Relaxed crystal structures

TmIr2Zn4 (P42/mnm), relaxed in r2SCAN:
{"group": "P4_2/mnm", "cell": {"a": 7.432, "c": 4.109}, "sites": [["Tm", "2b", 0, 0, 0.5], ["Zn", "8i", 0.0989, 0.3541, 0], ["Ir", "4g", 0.2115, 0.7885, 0]]}

TmMg4Ir5 (P4/m), relaxed in r2SCAN:
{"group": "P4/m", "cell": {"a": 6.99, "c": 3.182}, "sites": [["Tm", "1a", 0, 0, 0], ["Mg", "4j", 0.3941, 0.2096, 0], ["Ir", "4k", 0.0995, 0.3193, 0.5], ["Ir", "1d", 0.5, 0.5, 0.5]]}

TmMg2Ir4B (P2/m), relaxed in r2SCAN:
{"group": "P2/m", "cell": {"a": 7.006, "b": 3.05, "c": 10.935, "beta": 95.75}, "sites": [["Tm", "2m", 0.1365, 0, 0.1792], ["Mg", "1d", 0.5, 0, 0], ["Mg", "1c", 0, 0, 0.5], ["Mg", "2m", 0.5927, 0, 0.3962], ["Ir", "2n", 0.1865, 0.5, 0.9478], ["Ir", "2n", 0.4973, 0.5, 0.1968], ["Ir", "2n", 0.2699, 0.5, 0.4049], ["Ir", "2n", 0.8717, 0.5, 0.3078], ["B", "2m", 0.2724, 0, 0.8163]]}

TmIr4Ga2B (P2/m), relaxed in r2SCAN:
{"group": "P2/m", "cell": {"a": 6.911, "b": 3.103, "c": 10.625, "beta": 96.76}, "sites": [["Tm", "2m", 0.1353, 0, 0.1885], ["Ga", "1d", 0.5, 0, 0], ["Ga", "1c", 0, 0, 0.5], ["Ga", "2m", 0.5661, 0, 0.3847], ["Ir", "2n", 0.1912, 0.5, 0.9499], ["Ir", "2n", 0.4923, 0.5, 0.1914], ["Ir", "2n", 0.281, 0.5, 0.4299], ["Ir", "2n", 0.8604, 0.5, 0.3174], ["B", "2m", 0.2617, 0, 0.8177]]}

TmIrPd8 (P4/m), relaxed in r2SCAN:
{"group": "P4/m", "cell": {"a": 6.268, "c": 3.951}, "sites": [["Tm", "1a", 0, 0, 0], ["Pd", "4j", 0.4065, 0.2031, 0], ["Pd", "4k", 0.1081, 0.304, 0.5], ["Ir", "1d", 0.5, 0.5, 0.5]]}

TmTaIr6 (P4/mmm), relaxed in r2SCAN:
{"group": "P4/mmm", "cell": {"a": 5.594, "c": 3.928}, "sites": [["Tm", "1a", 0, 0, 0], ["Ta", "1c", 0.5, 0.5, 0], ["Ir", "2f", 0, 0.5, 0], ["Ir", "4k", 0.2596, 0.2596, 0.5]]}

TmWIr6 (P4/mmm), relaxed in r2SCAN:
{"group": "P4/mmm", "cell": {"a": 5.578, "c": 3.9}, "sites": [["Tm", "1a", 0, 0, 0], ["W", "1c", 0.5, 0.5, 0], ["Ir", "2f", 0, 0.5, 0], ["Ir", "4k", 0.2618, 0.2618, 0.5]]}

TmWIr8 (P4/m), relaxed in r2SCAN:
{"group": "P4/m", "cell": {"a": 6.204, "c": 3.937}, "sites": [["Tm", "1a", 0, 0, 0], ["Ir", "4j", 0.4079, 0.2014, 0], ["Ir", "4k", 0.1095, 0.3184, 0.5], ["W", "1d", 0.5, 0.5, 0.5]]}

TmMg5Ir4 (P4/m), relaxed in r2SCAN:
{"group": "P4/m", "cell": {"a": 7.177, "c": 3.194}, "sites": [["Tm", "1a", 0, 0, 0], ["Mg", "4j", 0.3919, 0.1706, 0], ["Ir", "4k", 0.1232, 0.3118, 0.5], ["Mg", "1d", 0.5, 0.5, 0.5]]}

TmMg4Ir4 (I4/m), relaxed in r2SCAN:
{"group": "I4/m", "cell": {"a": 10.247, "c": 2.95}, "sites": [["Tm", "2a", 0, 0, 0], ["Mg", "8h", 0.3072, 0.9576, 0], ["Ir", "8h", 0.2943, 0.3534, 0]]}

TmWIr6 (Fm-3m), relaxed in r2SCAN:
{"group": "Fm-3m", "cell": {"a": 7.839}, "sites": [["Tm", "4a", 0, 0, 0], ["W", "4b", 0.5, 0.5, 0.5], ["Ir", "24d", 0, 0.25, 0.25]]}
